Relaxed structures from a DFT study of W on Si's site in Si (Fd-3m)

They can include metastable forms and reference structures, such as a clean host or a free molecule. Learned potentials proposed many of the starting structures, and made any amorphous part.

A periodic cell (Si255W, charge -1, net moment 1 μB), relaxed in DD-r2SCAN (8.5% exact exchange):
256
Lattice="-10.8755 10.8755 10.8755 10.8755 -10.8755 10.8755 10.8755 10.8755 -10.8755" pbc="T T T"
Si 9.515 9.516 -9.516
Si 10.876 8.157 -8.157
Si 8.155 10.875 -8.157
Si 9.518 6.799 -6.796
Si 6.795 9.516 -6.797
Si 5.435 5.436 -5.437
Si 10.875 5.437 -5.437
Si 8.155 8.157 -5.437
Si 14.954 4.077 -4.079
Si 6.794 6.796 -4.08
Si 12.234 6.796 -4.078
Si 9.515 9.516 -4.078
Si 6.796 12.235 -4.079
Si 4.076 14.958 -4.076
Si 2.719 5.438 -2.715
Si 8.155 5.436 -2.721
Si 13.596 5.436 -2.72
Si 5.429 8.157 -2.726
Si 10.875 8.157 -2.719
Si 8.154 10.877 -2.72
Si 5.436 13.596 -2.72
Si 2.714 16.301 -2.699
Si 9.516 1.359 -1.359
Si 14.953 1.359 -1.36
Si 6.795 4.077 -1.36
Si 12.234 4.067 -1.372
Si 4.078 6.798 -1.359
Si 9.514 6.795 -1.364
Si 1.359 9.516 -1.359
Si 6.786 9.515 -1.372
Si 4.077 12.235 -1.36
Si 1.358 4.089 -1.346
Si 1.36 14.943 -1.346
Si 0 0 0
Si 5.439 0.002 0.002
Si 10.876 0.001 0.002
Si 16.305 -0.001 0.008
Si 2.72 2.721 0.002
Si 8.157 2.721 0.001
Si 13.595 2.719 -0.003
Si 0 5.446 0.008
Si 5.439 5.439 0.002
Si 10.879 5.425 -0.019
Si 2.719 8.158 0.002
Si 8.144 8.161 -0.019
Si -0.002 10.874 0.002
Si 5.437 10.876 -0.003
Si 2.718 13.587 0.008
Si -0.003 16.311 0.002
Si 12.226 6.786 1.34
Si 9.505 9.508 1.34
Si 4.079 -1.359 1.359
Si 9.521 -1.359 1.365
Si 14.948 -1.36 1.365
Si 1.359 1.36 1.359
Si 6.797 1.36 1.361
Si 12.235 1.362 1.36
Si 17.67 1.36 1.362
Si -1.361 4.081 1.362
Si 4.078 4.079 1.361
Si 9.517 4.083 1.358
Si 14.948 4.081 1.36
Si 1.359 6.803 1.365
Si 6.801 6.799 1.358
Si 4.081 9.516 1.36
Si 1.359 12.229 1.365
Si 6.799 12.23 1.36
Si -1.361 14.953 1.361
Si 4.079 14.951 1.362
Si 1.359 17.672 1.359
Si 5.438 -2.719 2.719
Si 10.877 -2.721 2.721
Si 16.311 -2.72 2.72
Si 2.717 -0.001 2.719
Si 8.158 0.001 2.72
Si 13.591 0.002 2.721
Si 0 2.72 2.719
Si 5.434 2.716 2.721
Si 10.876 2.724 2.719
Si 16.311 2.721 2.718
Si 2.72 5.44 2.72
Si 8.15 5.431 2.725
Si 13.588 5.443 2.713
Si 10.839 8.12 2.698
Si -0.003 8.159 2.721
Si 5.442 8.158 2.719
Si 2.72 10.873 2.722
Si 8.161 10.87 2.713
Si -0.002 13.592 2.72
Si 5.439 13.592 2.718
Si -2.716 16.317 2.721
Si 2.718 16.312 2.719
Si 4.075 -4.076 4.078
Si 1.359 -1.359 4.079
Si 6.798 -1.359 4.079
Si 12.234 -1.359 4.079
Si -1.358 1.357 4.078
Si 4.075 1.357 4.079
Si 9.517 1.363 4.078
Si 14.951 1.363 4.079
Si -4.074 4.073 4.079
Si 1.359 4.08 4.079
Si 6.791 4.073 4.078
Si 12.234 4.085 4.079
Si -1.363 6.799 4.079
Si 4.081 6.799 4.078
Si 9.504 6.785 4.09
Si 1.359 9.516 4.079
Si 6.804 9.516 4.079
Si -1.363 12.233 4.078
Si 4.081 12.233 4.079
Si -4.074 14.959 4.078
Si 1.359 14.952 4.079
Si 5.434 -5.435 5.437
Si 2.717 -2.718 5.438
Si 8.158 -2.72 5.437
Si 13.591 -2.721 5.436
Si 0 -0.001 5.438
Si 5.438 0 5.438
Si 10.877 0.002 5.436
Si 16.31 0.001 5.437
Si -2.716 2.715 5.437
Si 2.718 2.72 5.438
Si 8.158 2.721 5.439
Si 13.592 2.724 5.438
Si -5.432 5.431 5.432
Si -0.002 5.44 5.437
Si 5.439 5.44 5.439
Si 10.88 5.443 5.444
Si -2.725 8.158 5.438
Si 2.72 8.159 5.436
Si 8.161 8.162 5.444
Si -5.444 10.87 5.444
Si -0.003 10.873 5.436
Si 5.442 10.874 5.438
Si -2.722 13.592 5.439
Si 2.72 13.592 5.437
Si 6.797 -4.079 6.796
Si 12.235 -4.081 6.797
Si 4.079 -1.36 6.798
Si 9.521 -1.36 6.792
Si 14.948 -1.359 6.792
Si 1.359 1.36 6.798
Si 6.799 1.36 6.795
Si 12.234 1.362 6.797
Si -1.361 4.079 6.796
Si 4.079 4.081 6.795
Si 9.52 4.081 6.797
Si -4.084 6.799 6.799
Si 1.359 6.803 6.792
Si 6.799 6.802 6.797
Si 12.243 6.786 6.818
Si -6.787 9.508 6.818
Si -1.363 9.516 6.797
Si 4.081 9.516 6.797
Si 9.505 9.524 6.818
Si -4.082 12.23 6.797
Si 1.359 12.229 6.792
Si 6.801 12.233 6.799
Si -1.361 14.951 6.795
Si 8.164 -0.001 8.149
Si 2.718 5.446 8.149
Si 0 13.587 8.149
Si 10.879 -8.144 8.177
Si 8.157 -5.44 8.156
Si 5.439 -2.721 8.156
Si 10.876 -2.72 8.156
Si 2.718 0 8.157
Si 13.592 0.001 8.156
Si -0.003 2.721 8.156
Si 5.438 2.72 8.155
Si 10.874 2.719 8.16
Si -2.722 5.439 8.156
Si 8.158 5.44 8.157
Si -5.426 8.161 8.176
Si -0.002 8.158 8.156
Si 5.437 8.156 8.16
Si 10.876 8.157 8.158
Si -8.158 10.875 8.158
Si -2.72 10.876 8.16
Si 2.719 10.874 8.156
Si 8.144 10.871 8.176
Si -5.441 13.592 8.157
Si 5.439 13.593 8.156
Si 9.514 -9.514 9.521
Si 6.795 -6.796 9.518
Si 4.075 -4.076 9.517
Si 9.516 -4.078 9.516
Si 1.359 -1.359 9.516
Si 6.807 -1.359 9.504
Si -1.357 1.357 9.517
Si 4.08 1.361 9.512
Si 9.516 1.359 9.517
Si -4.078 4.077 9.518
Si 1.36 4.089 9.503
Si 6.798 4.08 9.515
Si -6.796 6.795 9.521
Si -1.36 6.798 9.516
Si 4.077 6.797 9.517
Si 9.518 6.8 9.516
Si -9.517 9.516 9.517
Si -4.068 9.515 9.529
Si 1.359 9.516 9.516
Si 6.786 9.517 9.529
Si -6.801 12.232 9.516
Si 8.155 -8.155 10.878
Si 5.435 -5.436 10.876
Si 2.717 -2.718 10.874
Si 8.156 -2.72 10.873
Si 0 -0.001 10.874
Si 5.449 -0.004 10.856
Si -2.717 2.717 10.876
Si 2.714 2.731 10.856
Si 8.154 2.718 10.877
Si -5.437 5.436 10.878
Si -0.001 5.438 10.872
Si 5.436 5.436 10.877
Si -8.157 8.157 10.876
Si -2.712 8.157 10.884
Si 2.717 8.156 10.877
Si 8.154 8.155 10.877
Si 6.794 -4.074 12.236
Si 4.089 -1.351 12.215
Si 9.513 -1.36 12.235
Si 1.368 1.371 12.215
Si 6.792 1.358 12.234
Si -1.355 4.076 12.236
Si 4.076 4.074 12.233
Si -4.076 6.796 12.237
Si 1.358 6.794 12.235
Si 6.796 6.797 12.236
Si 8.154 -5.436 13.594
Si 5.432 -2.714 13.589
Si 2.755 0.036 13.573
Si 8.151 -0.001 13.595
Si 0.005 2.714 13.589
Si 5.443 2.725 13.6
Si -2.718 5.436 13.594
Si 2.717 5.433 13.595
Si 4.089 -4.09 14.943
Si -1.372 1.371 14.943
W 1.359 -1.359 14.954
Si 6.789 -1.36 14.954
Si 4.089 1.371 14.965
Si -4.084 4.084 14.954
Si 1.359 4.071 14.954
Si -1.358 6.794 14.955
Si 4.076 6.794 14.953
Si 2.755 -2.755 16.335
Si -0.037 0.036 16.335
Si -2.726 2.725 16.308
Si 2.713 2.714 16.319
Si 0.001 5.433 16.314
Si 1.35 1.371 17.693
Si -1.359 4.074 17.675
Si 4.073 4.076 17.673

A periodic cell (Si255W, net moment 2 μB), relaxed in r2SCAN:
256
Lattice="-10.8885 10.8885 10.8885 10.8885 -10.8885 10.8885 10.8885 10.8885 -10.8885" pbc="T T T"
Si 9.527 9.528 -9.527
Si 10.89 8.169 -8.166
Si 8.165 10.888 -8.166
Si 9.531 6.81 -6.805
Si 6.804 9.527 -6.806
Si 5.444 5.446 -5.443
Si 10.888 5.444 -5.445
Si 8.165 8.167 -5.445
Si 5.444 16.33 -5.443
Si 4.082 4.096 -4.07
Si 9.527 4.084 -4.082
Si 6.805 6.806 -4.082
Si 12.248 6.804 -4.084
Si 4.081 9.528 -4.083
Si 9.525 9.527 -4.084
Si 6.799 12.25 -4.088
Si 4.082 14.97 -4.082
Si 5.443 2.723 -2.72
Si 10.888 2.721 -2.722
Si 16.331 2.722 -2.721
Si 8.166 5.445 -2.721
Si 13.608 5.436 -2.73
Si 2.719 5.453 -2.713
Si 5.442 8.167 -2.722
Si 10.887 8.166 -2.724
Si 2.721 10.889 -2.722
Si 8.157 10.887 -2.73
Si 5.443 13.61 -2.721
Si 2.723 16.324 -2.713
Si 4.082 1.361 -1.36
Si 9.531 1.361 -1.355
Si 14.97 1.361 -1.36
Si 1.359 4.084 -1.359
Si 6.805 4.084 -1.36
Si 12.248 4.082 -1.362
Si 4.082 6.81 -1.355
Si 9.527 6.806 -1.36
Si 14.971 6.792 -1.374
Si 1.36 9.528 -1.36
Si 6.803 9.527 -1.362
Si 4.082 12.249 -1.36
Si 9.513 12.25 -1.374
Si 1.36 14.967 -1.356
Si -0.001 0 0
Si 5.443 0 0
Si 10.89 -0.001 0.004
Si 16.329 0.001 0.004
Si 2.721 2.722 0
Si 8.165 2.721 0.001
Si 13.609 2.722 0
Si -0.001 5.445 0.001
Si 5.442 5.444 0.001
Si 10.887 5.442 0
Si 13.602 8.147 -0.018
Si 2.72 8.169 0.004
Si 8.163 8.166 0
Si -0.001 10.889 0
Si 5.443 10.888 0
Si 10.869 10.881 -0.018
Si 2.722 13.608 0.003
Si 0 16.333 0.001
Si 4.081 -1.36 1.361
Si 9.527 -1.361 1.362
Si 14.969 -1.362 1.363
Si 1.361 1.36 1.361
Si 6.804 1.36 1.362
Si 12.25 1.362 1.363
Si 17.692 1.361 1.362
Si -1.357 4.078 1.361
Si 4.081 4.083 1.362
Si 9.525 4.082 1.361
Si 14.971 4.082 1.361
Si 1.36 6.806 1.362
Si 6.803 6.804 1.361
Si 12.248 6.8 1.361
Si -1.362 9.527 1.361
Si 4.083 9.529 1.363
Si 9.521 9.527 1.361
Si 1.359 12.248 1.363
Si 6.803 12.25 1.361
Si -1.361 14.973 1.361
Si 4.082 14.971 1.362
Si 1.361 17.694 1.362
Si 5.44 -2.719 2.723
Si 10.887 -2.722 2.723
Si 16.332 -2.722 2.722
Si 2.721 0 2.722
Si 8.165 0 2.723
Si 13.609 0 2.723
Si 0.002 2.719 2.723
Si 5.44 2.719 2.722
Si 10.887 2.722 2.722
Si 16.332 2.722 2.723
Si -2.715 5.436 2.724
Si 2.721 5.444 2.723
Si 8.156 5.436 2.721
Si 13.609 5.442 2.723
Si 10.868 8.148 2.716
Si -0.001 8.166 2.723
Si 5.443 8.166 2.722
Si -2.721 10.889 2.723
Si 2.721 10.889 2.723
Si 8.163 10.888 2.723
Si -0.001 13.611 2.722
Si 5.443 13.611 2.723
Si -2.715 16.341 2.721
Si 2.721 16.333 2.723
Si 4.081 -4.083 4.083
Si 9.525 -4.082 4.084
Si 14.971 -4.082 4.084
Si 1.361 -1.36 4.084
Si 6.804 -1.36 4.083
Si 12.25 -1.362 4.082
Si -1.362 1.36 4.083
Si 4.081 1.36 4.084
Si 9.527 1.361 4.083
Si 14.969 1.362 4.082
Si -4.083 4.082 4.084
Si 1.361 4.083 4.083
Si 6.799 4.078 4.084
Si 12.248 4.082 4.084
Si -1.361 6.804 4.084
Si 4.082 6.806 4.083
Si 9.513 6.792 4.084
Si 14.971 6.8 4.084
Si -4.079 9.527 4.084
Si 1.359 9.529 4.082
Si 6.803 9.527 4.084
Si 12.2 9.479 4.132
Si 4.083 12.248 4.082
Si 9.521 12.25 4.084
Si -1.361 12.25 4.084
Si -4.071 14.985 4.084
Si 1.36 14.971 4.083
Si 5.442 -5.444 5.444
Si 10.887 -5.442 5.445
Si 2.721 -2.722 5.445
Si 8.165 -2.721 5.444
Si 13.609 -2.722 5.445
Si -0.001 0 5.445
Si 5.443 0 5.445
Si 10.89 0.001 5.442
Si 16.329 -0.001 5.442
Si -2.723 2.721 5.444
Si 2.721 2.722 5.445
Si 8.165 2.722 5.444
Si 13.61 2.722 5.445
Si 0 5.444 5.444
Si 5.443 5.445 5.444
Si 10.887 5.443 5.445
Si -2.721 8.166 5.445
Si 2.722 8.169 5.442
Si 8.164 8.166 5.445
Si -0.001 10.888 5.445
Si 5.443 10.889 5.445
Si -2.722 13.611 5.445
Si 2.72 13.608 5.442
Si 8.163 13.611 5.445
Si 13.617 8.147 5.464
Si -5.426 10.881 5.464
Si 10.868 10.896 5.464
Si 9.527 -6.806 6.805
Si 6.805 -4.084 6.805
Si 12.248 -4.082 6.807
Si 4.082 -1.361 6.805
Si 9.531 -1.361 6.801
Si 1.359 1.361 6.805
Si 6.805 1.361 6.804
Si 12.249 1.361 6.805
Si -1.363 4.084 6.805
Si 4.082 4.084 6.804
Si 9.526 4.083 6.806
Si -4.085 6.806 6.805
Si 1.36 6.81 6.801
Si 6.803 6.805 6.806
Si 12.248 6.792 6.819
Si -6.806 9.527 6.811
Si -1.361 9.527 6.807
Si 4.082 9.528 6.805
Si 9.513 9.527 6.819
Si -4.071 12.25 6.819
Si 1.36 12.249 6.805
Si 6.803 12.25 6.807
Si 4.082 14.967 6.801
Si 10.887 -8.166 8.169
Si 8.166 -5.445 8.166
Si 5.443 -2.723 8.166
Si 10.888 -2.721 8.167
Si 2.721 0 8.165
Si 8.174 0.002 8.158
Si -0.002 2.723 8.165
Si 5.444 2.723 8.165
Si 10.888 2.722 8.167
Si -2.724 5.445 8.166
Si 8.165 5.444 8.167
Si 2.723 5.453 8.158
Si -5.445 8.166 8.169
Si 0 8.167 8.167
Si 5.443 8.167 8.167
Si 10.887 8.166 8.168
Si -8.167 10.888 8.169
Si -2.715 10.887 8.175
Si 2.721 10.889 8.167
Si 8.157 10.89 8.175
Si 9.525 -9.527 9.529
Si 6.805 -6.806 9.527
Si 9.527 -4.084 9.527
Si 1.36 -1.361 9.523
Si 6.817 -1.361 9.515
Si 4.082 1.361 9.523
Si 9.528 1.361 9.527
Si -4.085 4.084 9.527
Si 1.36 4.096 9.515
Si 6.804 4.083 9.529
Si -6.806 6.804 9.529
Si -1.363 6.806 9.527
Si 4.082 6.807 9.527
Si 9.526 6.805 9.529
Si -9.529 9.527 9.529
Si -4.083 9.527 9.529
Si 1.361 9.528 9.528
Si 6.799 9.527 9.533
Si 8.165 -8.167 10.89
Si 5.443 -5.445 10.889
Si 8.166 -2.722 10.888
Si 5.462 0.007 10.87
Si -2.725 2.722 10.888
Si 2.728 2.741 10.87
Si 8.167 2.723 10.889
Si -5.446 5.444 10.89
Si -0.002 5.445 10.888
Si 5.444 5.446 10.888
Si -8.167 8.166 10.889
Si -2.723 8.167 10.89
Si 2.721 8.166 10.889
Si 8.166 8.167 10.889
Si 6.817 -4.096 12.25
Si 4.13 -1.41 12.202
Si 1.311 1.41 12.201
Si 6.809 1.362 12.25
Si -1.375 4.096 12.25
Si 4.083 4.088 12.25
Si -4.089 6.81 12.25
Si 1.36 6.806 12.25
Si 6.805 6.807 12.25
Si 5.462 -2.741 13.618
W 2.721 0 13.611
Si -0.02 2.741 13.618
Si 5.462 2.741 13.604
Si 2.721 5.446 13.611
Si -2.732 5.453 13.613
Si 4.131 1.409 15.021
Si -4.086 4.084 14.972
Si 1.359 4.088 14.973
Si 2.714 2.741 16.352
Si 1.359 1.362 17.699

A periodic cell (Si255W, charge -1, net moment 1 μB), relaxed in r2SCAN:
256
Lattice="-10.8885 10.8885 10.8885 10.8885 -10.8885 10.8885 10.8885 10.8885 -10.8885" pbc="T T T"
Si 9.526 9.527 -9.528
Si 10.889 8.167 -8.167
Si 8.165 10.888 -8.167
Si 9.529 6.808 -6.804
Si 6.803 9.527 -6.805
Si 5.442 5.442 -5.443
Si 10.888 5.443 -5.444
Si 8.165 8.167 -5.444
Si 14.972 4.082 -4.084
Si 6.802 6.804 -4.085
Si 12.249 6.804 -4.083
Si 9.526 9.527 -4.083
Si 6.804 12.25 -4.084
Si 4.081 14.976 -4.081
Si 5.442 2.72 -2.722
Si 2.722 5.444 -2.719
Si 8.165 5.443 -2.724
Si 13.612 5.442 -2.723
Si 5.436 8.167 -2.729
Si 10.888 8.166 -2.722
Si 8.164 10.89 -2.723
Si 5.442 13.613 -2.723
Si 2.718 16.321 -2.703
Si 9.527 1.361 -1.36
Si 14.971 1.36 -1.362
Si 6.803 4.082 -1.362
Si 12.248 4.072 -1.373
Si 4.082 6.806 -1.36
Si 9.525 6.803 -1.365
Si 1.36 9.527 -1.361
Si 6.794 9.527 -1.373
Si 4.082 12.249 -1.361
Si 1.36 4.094 -1.348
Si 1.361 14.961 -1.348
Si 0 0 0
Si 5.445 0.002 0.001
Si 10.889 0.001 0.002
Si 16.325 -0.001 0.008
Si 2.723 2.724 0.001
Si 8.167 2.724 0.001
Si 13.611 2.722 -0.003
Si 5.446 5.446 0.001
Si 10.892 5.432 -0.019
Si 0 5.452 0.008
Si 2.722 8.168 0.002
Si 8.154 8.17 -0.019
Si -0.002 10.887 0.002
Si 5.444 10.889 -0.003
Si 2.721 13.603 0.008
Si -0.003 16.331 0.001
Si 12.241 6.794 1.342
Si 9.516 9.52 1.342
Si 4.083 -1.361 1.361
Si 9.532 -1.361 1.366
Si 14.966 -1.361 1.366
Si 1.361 1.362 1.361
Si 6.806 1.361 1.362
Si 12.249 1.364 1.361
Si 17.691 1.362 1.363
Si -1.363 4.086 1.363
Si 4.083 4.084 1.363
Si 9.528 4.087 1.36
Si 14.966 4.086 1.362
Si 1.361 6.811 1.366
Si 6.809 6.807 1.36
Si 4.085 9.528 1.361
Si 1.36 12.244 1.366
Si 6.807 12.245 1.362
Si -1.362 14.971 1.363
Si 4.084 14.969 1.363
Si 1.36 17.693 1.361
Si 5.444 -2.722 2.722
Si 10.89 -2.724 2.725
Si 16.33 -2.724 2.724
Si 2.721 -0.001 2.722
Si 8.168 0.001 2.724
Si 13.607 0.002 2.725
Si 0 2.723 2.722
Si 5.44 2.719 2.724
Si 10.889 2.727 2.722
Si 16.33 2.724 2.721
Si 2.723 5.446 2.724
Si 8.16 5.438 2.728
Si 13.605 5.449 2.717
Si 10.852 8.131 2.701
Si -0.002 8.169 2.725
Si 5.448 8.168 2.722
Si 2.723 10.886 2.725
Si 8.17 10.883 2.717
Si -0.002 13.608 2.724
Si 5.446 13.609 2.721
Si -2.72 16.336 2.724
Si 2.721 16.332 2.722
Si 4.08 -4.081 4.083
Si 1.36 -1.361 4.083
Si 6.806 -1.361 4.083
Si 12.249 -1.361 4.083
Si -1.359 1.359 4.083
Si 4.08 1.359 4.084
Si 9.529 1.364 4.083
Si 14.969 1.364 4.084
Si -4.079 4.078 4.083
Si 1.36 4.085 4.083
Si 6.8 4.078 4.084
Si 12.249 4.09 4.083
Si -1.365 6.807 4.084
Si 4.086 6.807 4.083
Si 9.515 6.794 4.095
Si 1.36 9.527 4.083
Si 6.811 9.527 4.083
Si -1.365 12.248 4.083
Si 4.086 12.248 4.084
Si -4.079 14.977 4.084
Si 1.36 14.97 4.083
Si 5.44 -5.441 5.443
Si 2.721 -2.721 5.445
Si 8.168 -2.724 5.443
Si 13.607 -2.724 5.442
Si 0 -0.001 5.445
Si 5.444 0 5.445
Si 10.89 0.002 5.442
Si 16.33 0.001 5.443
Si -2.72 2.719 5.443
Si 2.721 2.723 5.445
Si 8.168 2.724 5.446
Si 13.609 2.727 5.445
Si -5.439 5.438 5.439
Si -0.002 5.446 5.443
Si 5.446 5.446 5.446
Si 10.893 5.449 5.45
Si -2.728 8.168 5.444
Si 2.723 8.169 5.442
Si 8.17 8.172 5.45
Si -5.449 10.883 5.45
Si -0.002 10.886 5.442
Si 5.448 10.887 5.444
Si -2.725 13.609 5.446
Si 2.723 13.608 5.443
Si 6.806 -4.084 6.804
Si 12.249 -4.086 6.806
Si 4.083 -1.361 6.806
Si 9.532 -1.361 6.8
Si 14.966 -1.361 6.8
Si 1.36 1.362 6.806
Si 6.807 1.362 6.804
Si 12.249 1.364 6.806
Si -1.362 4.084 6.804
Si 4.084 4.086 6.804
Si 9.531 4.086 6.805
Si -4.088 6.807 6.807
Si 1.36 6.811 6.8
Si 6.807 6.81 6.805
Si 12.257 6.794 6.825
Si -6.795 9.52 6.825
Si -1.364 9.528 6.806
Si 4.085 9.527 6.806
Si 9.516 9.534 6.825
Si -4.086 12.245 6.805
Si 1.361 12.244 6.8
Si 6.809 12.248 6.807
Si -1.363 14.969 6.804
Si 10.892 -8.154 8.186
Si 8.167 -5.446 8.165
Si 5.445 -2.724 8.165
Si 10.889 -2.723 8.165
Si 2.721 0 8.167
Si 8.173 -0.001 8.159
Si 13.608 0.001 8.165
Si -0.003 2.724 8.165
Si 5.445 2.723 8.165
Si 10.887 2.722 8.17
Si -2.725 5.446 8.165
Si 8.168 5.446 8.166
Si 2.721 5.452 8.159
Si -5.433 8.17 8.186
Si -0.002 8.168 8.165
Si 5.444 8.165 8.17
Si 10.889 8.167 8.169
Si -8.168 10.888 8.169
Si -2.723 10.889 8.17
Si 2.722 10.887 8.165
Si 8.154 10.884 8.186
Si 0 13.603 8.159
Si 5.446 13.609 8.165
Si 9.525 -9.526 9.532
Si 6.803 -6.804 9.529
Si 4.08 -4.081 9.528
Si 9.527 -4.083 9.527
Si 1.36 -1.361 9.527
Si 6.815 -1.36 9.515
Si -1.359 1.358 9.528
Si 4.084 1.363 9.523
Si 9.527 1.36 9.528
Si -4.082 4.082 9.529
Si 1.361 4.094 9.515
Si 6.806 4.085 9.527
Si -6.804 6.803 9.532
Si -1.362 6.806 9.527
Si 4.082 6.805 9.528
Si 9.529 6.808 9.527
Si -9.528 9.527 9.528
Si -4.073 9.527 9.54
Si 1.36 9.527 9.528
Si 6.794 9.528 9.54
Si -6.809 12.247 9.527
Si 8.165 -8.165 10.891
Si 5.442 -5.442 10.889
Si 2.721 -2.722 10.887
Si 8.166 -2.723 10.886
Si 0 -0.001 10.887
Si 5.455 -0.004 10.87
Si -2.721 2.72 10.889
Si 2.718 2.734 10.87
Si 8.164 2.721 10.89
Si -5.444 5.443 10.891
Si -0.002 5.444 10.885
Si 5.442 5.442 10.89
Si -8.167 8.166 10.889
Si -2.715 8.167 10.896
Si 2.72 8.165 10.89
Si 8.164 8.164 10.89
Si 4.093 -1.354 12.23
Si 9.524 -1.361 12.25
Si 1.368 1.372 12.23
Si 6.8 1.359 12.248
Si 4.081 4.079 12.248
Si 1.36 6.803 12.25
Si 6.802 -4.079 12.25
Si -1.357 4.081 12.25
Si -4.081 6.804 12.251
Si 6.804 6.805 12.251
Si 8.164 -5.442 13.61
Si 5.439 -2.717 13.606
Si 2.757 0.036 13.59
Si 8.161 -0.001 13.611
Si 0.005 2.718 13.605
Si 5.45 2.728 13.616
Si -2.721 5.442 13.61
Si 2.72 5.439 13.611
Si 4.094 -4.095 14.96
W 1.36 -1.361 14.972
Si 6.798 -1.361 14.972
Si -1.373 1.373 14.96
Si 4.094 1.373 14.983
Si -4.089 4.088 14.972
Si 1.36 4.077 14.972
Si -1.36 6.802 14.973
Si 4.081 6.802 14.971
Si -2.729 2.728 16.327
Si 2.716 2.718 16.338
Si 0.001 5.439 16.333
Si 2.757 -2.758 16.354
Si -0.036 0.036 16.354
Si 1.353 1.372 17.714
Si -1.36 4.079 17.696
Si 4.078 4.081 17.694
